Relaxed structures from a DFT study of these cases:
- TiBr4 adsorbed on Si(100)-(2×1), with one H on each dimer atom
- the reaction Si-H* + TiBr4 → Si-Br* + TiHBr3 on Si(100)-(2×1), with one H on each dimer atom
- the reaction TiBr4 → TiBr3* + Br* (opening one of the surface's Si-Si bonds) on Si(100)-(2×1), with one H on each dimer atom
- the reaction Si-H* + TiBr4 → Si-TiBr3* + HBr on Si(100)-(2×1), with one H on each dimer atom

They can include metastable forms and reference structures, such as a clean host or a free molecule. Learned potentials proposed many of the starting structures, and made any amorphous part.

A slab (4 Br, 24 H, 56 Si and 1 Ti atoms), relaxed in r2SCAN+rVV10 with the first 32 atoms held:
85
Lattice="10.8715 0 0 0 10.8715 0 0 0 30" pbc="T T F"
H 0.806 0.806 6.006
H 6.239 0.804 6
H 1.912 1.912 6.006
H 7.35 1.914 6
H 3.524 3.524 6.006
H 8.957 3.522 6
H 4.63 4.63 6.006
H 10.068 4.632 6
H 0.804 6.239 6
H 6.242 6.242 6.006
H 7.348 7.348 6.006
H 1.914 7.35 6
H 3.522 8.957 6
H 8.959 8.959 6.006
H 4.632 10.068 6
H 10.066 10.066 6.006
Si 0 0 6.928
Si 5.436 0 6.928
Si 2.718 2.718 6.928
Si 8.154 2.718 6.928
Si 0 5.436 6.928
Si 5.436 5.436 6.928
Si 2.718 8.154 6.928
Si 8.154 8.154 6.928
Si 4.077 1.359 8.287
Si 9.513 1.359 8.287
Si 1.359 4.077 8.287
Si 6.795 4.077 8.287
Si 4.077 6.795 8.287
Si 9.513 6.795 8.287
Si 1.359 9.513 8.287
Si 6.795 9.513 8.287
Si 8.129 0.025 9.644
Si 5.46 2.694 9.644
Si 10.848 2.741 9.643
Si 8.177 5.412 9.643
Si 2.696 5.458 9.644
Si 0.022 8.132 9.644
Si 5.413 8.177 9.643
Si 2.742 10.849 9.643
Si 1.358 1.359 10.916
Si 4.079 4.075 10.918
Si 6.795 6.795 10.916
Si 9.511 9.515 10.919
Si 6.795 1.359 11.088
Si 9.51 4.073 11.083
Si 1.359 6.795 11.081
Si 4.081 9.516 11.083
Si 10.869 0.004 12.233
Si 2.719 2.715 12.233
Si 5.439 5.435 12.232
Si 8.15 8.156 12.233
Si 5.438 0.001 12.492
Si 8.153 2.715 12.491
Si 10.869 5.433 12.477
Si 2.72 8.157 12.477
Si 9.589 1.281 13.735
Si 3.999 1.432 13.732
Si 1.432 4.001 13.716
Si 6.721 4.155 13.732
Si 4.152 6.722 13.716
Si 9.436 6.868 13.716
Si 6.873 9.437 13.735
Si 1.286 9.589 13.716
Si 2.204 0.505 14.943
Si 0.512 2.214 14.942
Si 4.911 3.243 14.927
Si 3.212 4.941 14.933
Si 7.649 5.95 14.943
Si 5.94 7.642 14.941
Si 10.378 8.648 14.932
Si 8.679 10.347 14.944
H 2.556 0.123 16.342
H 0.16 2.597 16.341
H 5.263 2.891 16.331
H 2.841 5.313 16.331
H 8.03 5.597 16.342
H 5.556 7.993 16.34
H 10.755 8.269 16.326
H 8.334 10.693 16.35
Br 5.451 0.001 17.603
Br 8.147 2.707 17.603
Ti 6.42 1.732 18.819
Br 4.83 3.319 19.415
Br 7.323 0.827 20.754

A slab (4 Br, 24 H, 56 Si and 1 Ti atoms), relaxed in r2SCAN+rVV10 with the first 32 atoms held:
85
Lattice="10.8715 0 0 0 10.8715 0 0 0 30" pbc="T T F"
H 0.806 0.806 6.006
H 6.239 0.804 6
H 1.912 1.912 6.006
H 7.35 1.914 6
H 3.524 3.524 6.006
H 8.957 3.522 6
H 4.63 4.63 6.006
H 10.068 4.632 6
H 0.804 6.239 6
H 6.242 6.242 6.006
H 7.348 7.348 6.006
H 1.914 7.35 6
H 3.522 8.957 6
H 8.959 8.959 6.006
H 4.632 10.068 6
H 10.066 10.066 6.006
Si 0 0 6.928
Si 5.436 0 6.928
Si 2.718 2.718 6.928
Si 8.154 2.718 6.928
Si 0 5.436 6.928
Si 5.436 5.436 6.928
Si 2.718 8.154 6.928
Si 8.154 8.154 6.928
Si 4.077 1.359 8.287
Si 9.513 1.359 8.287
Si 1.359 4.077 8.287
Si 6.795 4.077 8.287
Si 4.077 6.795 8.287
Si 9.513 6.795 8.287
Si 1.359 9.513 8.287
Si 6.795 9.513 8.287
Si 8.131 0.024 9.643
Si 5.46 2.695 9.644
Si 10.848 2.742 9.644
Si 8.178 5.412 9.644
Si 2.695 5.459 9.642
Si 0.024 8.131 9.644
Si 5.414 8.177 9.644
Si 2.74 10.85 9.645
Si 1.357 1.361 10.92
Si 4.076 4.077 10.916
Si 6.796 6.793 10.918
Si 9.514 9.515 10.916
Si 6.798 1.361 11.084
Si 9.512 4.076 11.086
Si 1.359 6.792 11.083
Si 4.077 9.513 11.083
Si 10.869 0.003 12.235
Si 2.717 2.722 12.234
Si 5.436 5.433 12.232
Si 8.157 8.154 12.23
Si 5.438 0.002 12.48
Si 8.156 2.716 12.49
Si 0.002 5.433 12.487
Si 2.717 8.153 12.481
Si 9.591 1.283 13.736
Si 4.003 1.437 13.719
Si 1.435 4.001 13.734
Si 6.716 4.148 13.727
Si 4.152 6.719 13.721
Si 9.443 6.873 13.724
Si 6.873 9.437 13.719
Si 1.283 9.588 13.72
Si 2.22 0.499 14.937
Si 0.521 2.2 14.947
Si 4.923 3.224 14.945
Si 3.228 4.932 14.944
Si 7.638 5.953 14.919
Si 5.939 7.653 14.938
Si 10.368 8.664 14.944
Si 8.66 10.359 14.944
H 2.598 0.122 16.332
H 0.168 2.557 16.35
H 5.279 2.844 16.343
H 2.871 5.313 16.342
H 8.008 5.588 16.313
H 5.571 8.023 16.339
H 10.748 8.304 16.34
H 8.277 10.713 16.344
Br 8.151 2.731 17.689
Br 10.831 5.439 17.746
Ti 9.006 4.541 18.876
Br 7.365 6.148 19.247
Br 9.747 3.764 20.932

A slab (4 Br, 24 H, 56 Si and 1 Ti atoms), relaxed in r2SCAN+rVV10 with the first 32 atoms held:
85
Lattice="10.8715 0 0 0 10.8715 0 0 0 30" pbc="T T F"
H 0.806 0.806 6.006
H 6.239 0.804 6
H 1.912 1.912 6.006
H 7.35 1.914 6
H 3.524 3.524 6.006
H 8.957 3.522 6
H 4.63 4.63 6.006
H 10.068 4.632 6
H 0.804 6.239 6
H 6.242 6.242 6.006
H 7.348 7.348 6.006
H 1.914 7.35 6
H 3.522 8.957 6
H 8.959 8.959 6.006
H 4.632 10.068 6
H 10.066 10.066 6.006
Si 0 0 6.928
Si 5.436 0 6.928
Si 2.718 2.718 6.928
Si 8.154 2.718 6.928
Si 0 5.436 6.928
Si 5.436 5.436 6.928
Si 2.718 8.154 6.928
Si 8.154 8.154 6.928
Si 4.077 1.359 8.287
Si 9.513 1.359 8.287
Si 1.359 4.077 8.287
Si 6.795 4.077 8.287
Si 4.077 6.795 8.287
Si 9.513 6.795 8.287
Si 1.359 9.513 8.287
Si 6.795 9.513 8.287
Si 8.131 0.024 9.643
Si 5.46 2.696 9.643
Si 10.847 2.743 9.644
Si 8.179 5.411 9.644
Si 2.694 5.458 9.643
Si 0.023 8.13 9.643
Si 5.414 8.176 9.644
Si 2.739 10.85 9.644
Si 1.357 1.362 10.919
Si 4.077 4.077 10.917
Si 6.797 6.792 10.918
Si 9.513 9.513 10.917
Si 6.8 1.365 11.083
Si 9.513 4.077 11.089
Si 1.354 6.789 11.083
Si 4.077 9.513 11.079
Si 10.868 0.003 12.234
Si 2.716 2.722 12.234
Si 5.439 5.432 12.233
Si 8.158 8.151 12.233
Si 5.44 0.005 12.472
Si 8.157 2.721 12.495
Si 10.869 5.433 12.495
Si 2.714 8.15 12.472
Si 9.591 1.283 13.738
Si 4.007 1.435 13.713
Si 1.435 3.999 13.738
Si 6.718 4.154 13.738
Si 4.148 6.72 13.712
Si 9.436 6.871 13.737
Si 6.871 9.442 13.711
Si 1.284 9.583 13.713
Si 2.23 0.489 14.929
Si 0.533 2.186 14.942
Si 4.922 3.223 14.942
Si 3.232 4.933 14.941
Si 7.621 5.97 14.938
Si 5.923 7.667 14.927
Si 10.368 8.668 14.941
Si 8.658 10.357 14.941
H 2.602 0.117 16.327
H 5.267 2.841 16.343
H 2.887 5.316 16.341
H 5.55 8.041 16.324
H 10.75 8.322 16.341
H 8.274 10.7 16.341
H 0.2 2.52 16.354
H 7.953 5.638 16.351
Br 8.157 2.708 17.451
Br 0.003 5.427 17.477
Ti 9.325 4.246 18.749
Br 7.836 5.723 19.745
Br 10.479 3.077 20.386

A slab (4 Br, 24 H, 56 Si and 1 Ti atoms), relaxed in r2SCAN+rVV10 with the first 32 atoms held:
85
Lattice="10.8715 0 0 0 10.8715 0 0 0 30" pbc="T T F"
H 0.806 0.806 6.006
H 6.239 0.804 6
H 1.912 1.912 6.006
H 7.35 1.914 6
H 3.524 3.524 6.006
H 8.957 3.522 6
H 4.63 4.63 6.006
H 10.068 4.632 6
H 0.804 6.239 6
H 6.242 6.242 6.006
H 7.348 7.348 6.006
H 1.914 7.35 6
H 3.522 8.957 6
H 8.959 8.959 6.006
H 4.632 10.068 6
H 10.066 10.066 6.006
Si 0 0 6.928
Si 5.436 0 6.928
Si 2.718 2.718 6.928
Si 8.154 2.718 6.928
Si 0 5.436 6.928
Si 5.436 5.436 6.928
Si 2.718 8.154 6.928
Si 8.154 8.154 6.928
Si 4.077 1.359 8.287
Si 9.513 1.359 8.287
Si 1.359 4.077 8.287
Si 6.795 4.077 8.287
Si 4.077 6.795 8.287
Si 9.513 6.795 8.287
Si 1.359 9.513 8.287
Si 6.795 9.513 8.287
Si 8.131 0.023 9.643
Si 5.459 2.695 9.643
Si 10.848 2.742 9.644
Si 8.179 5.412 9.644
Si 2.694 5.459 9.643
Si 0.024 8.13 9.644
Si 5.414 8.177 9.644
Si 2.74 10.85 9.645
Si 1.358 1.362 10.92
Si 4.075 4.076 10.916
Si 6.797 6.794 10.918
Si 9.513 9.513 10.916
Si 6.797 1.36 11.083
Si 9.514 4.078 11.087
Si 1.358 6.792 11.084
Si 4.076 9.513 11.083
Si 10.869 0.003 12.233
Si 2.716 2.721 12.237
Si 5.435 5.434 12.23
Si 8.157 8.153 12.233
Si 5.437 0.002 12.48
Si 8.157 2.717 12.486
Si 0.003 5.433 12.492
Si 2.716 8.152 12.481
Si 9.59 1.285 13.731
Si 4.003 1.435 13.721
Si 1.437 4 13.739
Si 6.716 4.148 13.723
Si 4.152 6.717 13.72
Si 9.442 6.873 13.729
Si 6.87 9.437 13.719
Si 1.282 9.589 13.719
Si 2.218 0.499 14.938
Si 0.517 2.199 14.948
Si 4.929 3.221 14.945
Si 3.234 4.929 14.948
Si 7.635 5.952 14.92
Si 5.937 7.653 14.938
Si 10.364 8.669 14.944
Si 8.657 10.364 14.94
H 2.596 0.12 16.332
H 0.153 2.551 16.35
H 5.299 2.838 16.339
H 2.885 5.313 16.347
H 7.994 5.581 16.317
H 5.567 8.02 16.338
H 10.748 8.319 16.343
H 8.274 10.719 16.338
Br -0.001 5.471 17.663
Br 8.165 2.799 17.807
Ti 9.087 4.636 18.899
Br 7.484 6.279 19.278
Br 9.905 3.931 20.95

A slab (4 Br, 24 H, 56 Si and 1 Ti atoms), relaxed in r2SCAN+rVV10 with the first 32 atoms held:
85
Lattice="10.8715 0 0 0 10.8715 0 0 0 30" pbc="T T F"
H 0.806 0.806 6.006
H 6.239 0.804 6
H 1.912 1.912 6.006
H 7.35 1.914 6
H 3.524 3.524 6.006
H 8.957 3.522 6
H 4.63 4.63 6.006
H 10.068 4.632 6
H 0.804 6.239 6
H 6.242 6.242 6.006
H 7.348 7.348 6.006
H 1.914 7.35 6
H 3.522 8.957 6
H 8.959 8.959 6.006
H 4.632 10.068 6
H 10.066 10.066 6.006
Si 0 0 6.928
Si 5.436 0 6.928
Si 2.718 2.718 6.928
Si 8.154 2.718 6.928
Si 0 5.436 6.928
Si 5.436 5.436 6.928
Si 2.718 8.154 6.928
Si 8.154 8.154 6.928
Si 4.077 1.359 8.287
Si 9.513 1.359 8.287
Si 1.359 4.077 8.287
Si 6.795 4.077 8.287
Si 4.077 6.795 8.287
Si 9.513 6.795 8.287
Si 1.359 9.513 8.287
Si 6.795 9.513 8.287
Si 8.131 0.022 9.644
Si 5.458 2.694 9.644
Si 10.848 2.744 9.642
Si 8.179 5.414 9.644
Si 2.693 5.459 9.643
Si 0.023 8.129 9.644
Si 5.415 8.177 9.643
Si 2.742 10.85 9.643
Si 1.361 1.364 10.915
Si 4.073 4.076 10.917
Si 6.797 6.796 10.918
Si 9.511 9.509 10.919
Si 6.795 1.358 11.083
Si 9.515 4.08 11.085
Si 1.356 6.792 11.086
Si 4.078 9.512 11.082
Si 0.001 0.004 12.222
Si 2.715 2.72 12.239
Si 5.434 5.436 12.225
Si 8.155 8.15 12.243
Si 8.155 2.719 12.48
Si 0 5.434 12.496
Si 2.719 8.151 12.479
Si 5.437 10.87 12.485
Si 9.591 1.283 13.716
Si 4.001 1.434 13.725
Si 1.436 4 13.742
Si 6.716 4.154 13.713
Si 4.153 6.717 13.718
Si 9.434 6.866 13.744
Si 6.87 9.436 13.731
Si 1.285 9.592 13.708
Si 2.213 0.499 14.941
Si 0.509 2.198 14.945
Si 4.936 3.222 14.939
Si 3.238 4.928 14.946
Si 7.632 5.937 14.948
Si 5.936 7.645 14.945
Si 10.366 8.676 14.927
Si 8.661 10.373 14.942
H 2.587 0.114 16.334
H 0.124 2.546 16.345
H 5.32 2.848 16.333
H 2.889 5.312 16.345
H 7.976 5.527 16.339
H 5.545 8.018 16.337
H 10.781 8.328 16.315
H 8.293 10.765 16.334
Br 10.87 5.4 17.601
Br 8.28 8.076 18.389
Ti 10.299 7.126 19.051
Br 1.116 8.722 19.138
Br 10.021 6.227 21.17

A slab (4 Br, 24 H, 56 Si and 1 Ti atoms), relaxed in r2SCAN+rVV10 with the first 32 atoms held:
85
Lattice="10.8715 0 0 0 10.8715 0 0 0 30" pbc="T T F"
H 0.806 0.806 6.006
H 6.239 0.804 6
H 1.912 1.912 6.006
H 7.35 1.914 6
H 3.524 3.524 6.006
H 8.957 3.522 6
H 4.63 4.63 6.006
H 10.068 4.632 6
H 0.804 6.239 6
H 6.242 6.242 6.006
H 7.348 7.348 6.006
H 1.914 7.35 6
H 3.522 8.957 6
H 8.959 8.959 6.006
H 4.632 10.068 6
H 10.066 10.066 6.006
Si 0 0 6.928
Si 5.436 0 6.928
Si 2.718 2.718 6.928
Si 8.154 2.718 6.928
Si 0 5.436 6.928
Si 5.436 5.436 6.928
Si 2.718 8.154 6.928
Si 8.154 8.154 6.928
Si 4.077 1.359 8.287
Si 9.513 1.359 8.287
Si 1.359 4.077 8.287
Si 6.795 4.077 8.287
Si 4.077 6.795 8.287
Si 9.513 6.795 8.287
Si 1.359 9.513 8.287
Si 6.795 9.513 8.287
Si 8.131 0.022 9.643
Si 5.458 2.694 9.643
Si 10.849 2.743 9.644
Si 8.179 5.414 9.644
Si 2.693 5.459 9.643
Si 0.023 8.129 9.644
Si 5.414 8.177 9.644
Si 2.742 10.85 9.644
Si 1.361 1.362 10.918
Si 4.072 4.075 10.915
Si 6.799 6.797 10.919
Si 9.512 9.511 10.917
Si 6.795 1.358 11.083
Si 9.516 4.08 11.086
Si 1.357 6.792 11.085
Si 4.078 9.513 11.084
Si 0 0.001 12.227
Si 2.716 2.721 12.241
Si 5.433 5.434 12.222
Si 8.157 8.154 12.241
Si 5.437 0 12.486
Si 8.156 2.717 12.479
Si 0.002 5.436 12.495
Si 2.716 8.152 12.48
Si 9.59 1.281 13.719
Si 4.003 1.435 13.727
Si 1.435 4 13.743
Si 6.715 4.15 13.71
Si 4.153 6.716 13.715
Si 9.442 6.875 13.74
Si 6.872 9.438 13.732
Si 1.282 9.59 13.717
Si 2.214 0.5 14.94
Si 0.507 2.198 14.946
Si 4.937 3.223 14.943
Si 3.238 4.928 14.945
Si 7.632 5.943 14.923
Si 5.933 7.647 14.941
Si 8.662 10.372 14.947
Si 10.37 8.673 14.951
H 2.588 0.118 16.334
H 0.122 2.545 16.345
H 5.324 2.853 16.337
H 2.892 5.315 16.344
H 7.988 5.53 16.309
H 5.537 8.015 16.332
H 10.773 8.32 16.343
H 8.287 10.768 16.337
Br 0.009 5.406 17.631
Br 8.193 8.001 18.388
Br 7.498 4.281 19.045
Ti 9.106 5.961 19.031
Br 9.948 6.197 21.179

A molecule (3 Br, 1 H and 1 Ti atoms), relaxed in r2SCAN+rVV10:
5
pbc="F F F"
H 0.403 -0.249 -1.576
Ti -0.007 0.005 0.027
Br -0.757 2.195 0.031
Br -1.64 -1.596 0.395
Br 2 -0.355 1.123

A slab (3 Br, 23 H, 56 Si and 1 Ti atoms), relaxed in r2SCAN+rVV10 with the first 32 atoms held:
83
Lattice="10.8715 0 0 0 10.8715 0 0 0 30" pbc="T T F"
H 0.806 0.806 6.006
H 6.239 0.804 6
H 1.912 1.912 6.006
H 7.35 1.914 6
H 3.524 3.524 6.006
H 8.957 3.522 6
H 4.63 4.63 6.006
H 10.068 4.632 6
H 0.804 6.239 6
H 6.242 6.242 6.006
H 7.348 7.348 6.006
H 1.914 7.35 6
H 3.522 8.957 6
H 8.959 8.959 6.006
H 4.632 10.068 6
H 10.066 10.066 6.006
Si 0 0 6.928
Si 5.436 0 6.928
Si 2.718 2.718 6.928
Si 8.154 2.718 6.928
Si 0 5.436 6.928
Si 5.436 5.436 6.928
Si 2.718 8.154 6.928
Si 8.154 8.154 6.928
Si 4.077 1.359 8.287
Si 9.513 1.359 8.287
Si 1.359 4.077 8.287
Si 6.795 4.077 8.287
Si 4.077 6.795 8.287
Si 9.513 6.795 8.287
Si 1.359 9.513 8.287
Si 6.795 9.513 8.287
Si 8.135 0.019 9.644
Si 5.461 2.693 9.643
Si 10.849 2.743 9.645
Si 8.178 5.414 9.642
Si 2.691 5.463 9.642
Si 0.023 8.131 9.647
Si 5.41 8.177 9.644
Si 2.741 10.848 9.642
Si 1.36 1.358 10.916
Si 4.074 4.079 10.907
Si 6.796 6.795 10.915
Si 9.515 9.511 10.928
Si 6.8 1.355 11.081
Si 9.517 4.086 11.085
Si 1.357 6.796 11.09
Si 4.069 9.509 11.086
Si 2.716 2.724 12.223
Si 5.433 5.434 12.22
Si 8.151 8.152 12.241
Si 0.006 10.87 12.242
Si 8.162 2.72 12.474
Si 0.004 5.441 12.501
Si 2.712 8.149 12.499
Si 5.435 10.865 12.475
Si 9.603 1.297 13.721
Si 4.004 1.436 13.698
Si 1.443 3.999 13.731
Si 6.72 4.149 13.701
Si 4.157 6.71 13.722
Si 9.425 6.872 13.745
Si 6.858 9.426 13.728
Si 1.285 9.595 13.75
Si 2.235 0.518 14.944
Si 4.946 3.208 14.923
Si 3.25 4.909 14.936
Si 7.635 5.922 14.945
Si 8.638 10.395 14.923
Si 0.521 2.213 14.956
Si 5.936 7.633 14.953
Si 10.346 8.675 14.977
H 2.672 0.15 16.32
H 0.138 2.6 16.346
H 5.328 2.826 16.314
H 2.908 5.266 16.34
H 8.011 5.493 16.322
H 5.529 8.011 16.337
H 8.244 10.806 16.303
Ti 10.405 8.5 17.503
Br 0.993 6.746 17.932
Br 8.22 8.03 18.173
Br 0.31 10.573 18.233

A slab (3 Br, 23 H, 56 Si and 1 Ti atoms), relaxed in r2SCAN+rVV10 with the first 32 atoms held:
83
Lattice="10.8715 0 0 0 10.8715 0 0 0 30" pbc="T T F"
H 0.806 0.806 6.006
H 6.239 0.804 6
H 1.912 1.912 6.006
H 7.35 1.914 6
H 3.524 3.524 6.006
H 8.957 3.522 6
H 4.63 4.63 6.006
H 10.068 4.632 6
H 0.804 6.239 6
H 6.242 6.242 6.006
H 7.348 7.348 6.006
H 1.914 7.35 6
H 3.522 8.957 6
H 8.959 8.959 6.006
H 4.632 10.068 6
H 10.066 10.066 6.006
Si 0 0 6.928
Si 5.436 0 6.928
Si 2.718 2.718 6.928
Si 8.154 2.718 6.928
Si 0 5.436 6.928
Si 5.436 5.436 6.928
Si 2.718 8.154 6.928
Si 8.154 8.154 6.928
Si 4.077 1.359 8.287
Si 9.513 1.359 8.287
Si 1.359 4.077 8.287
Si 6.795 4.077 8.287
Si 4.077 6.795 8.287
Si 9.513 6.795 8.287
Si 1.359 9.513 8.287
Si 6.795 9.513 8.287
Si 8.134 0.02 9.643
Si 5.46 2.695 9.643
Si 10.848 2.745 9.642
Si 8.176 5.413 9.644
Si 2.692 5.463 9.643
Si 0.025 8.131 9.646
Si 5.413 8.176 9.646
Si 2.74 10.846 9.642
Si 1.359 1.361 10.91
Si 4.077 4.082 10.91
Si 6.796 6.792 10.921
Si 9.516 9.512 10.923
Si 6.797 1.356 11.079
Si 9.515 4.082 11.085
Si 1.36 6.799 11.09
Si 4.068 9.505 11.086
Si 10.87 0.009 12.233
Si 2.721 2.718 12.216
Si 5.426 5.442 12.234
Si 8.163 8.147 12.24
Si 8.157 2.717 12.477
Si 0.007 5.44 12.492
Si 2.713 8.15 12.507
Si 5.434 10.863 12.47
Si 9.591 1.29 13.729
Si 4.004 1.432 13.699
Si 1.442 3.993 13.713
Si 6.719 4.151 13.704
Si 9.441 6.866 13.749
Si 6.861 9.423 13.711
Si 1.277 9.607 13.732
Si 4.149 6.71 13.751
Si 2.222 0.527 14.939
Si 0.511 2.22 14.945
Si 4.946 3.203 14.923
Si 3.238 4.889 14.941
Si 7.641 5.927 14.942
Si 8.628 10.377 14.929
Si 5.949 7.64 14.953
Si 10.356 8.679 14.975
H 2.635 0.17 16.325
H 0.14 2.623 16.332
H 5.327 2.817 16.314
H 2.861 5.196 16.348
H 7.992 5.509 16.329
H 5.599 8.029 16.35
H 8.209 10.757 16.308
Br 2.462 7.936 17.333
Ti 0.218 8.558 17.405
Br 10.803 10.722 18.229
Br 9.684 6.978 18.362
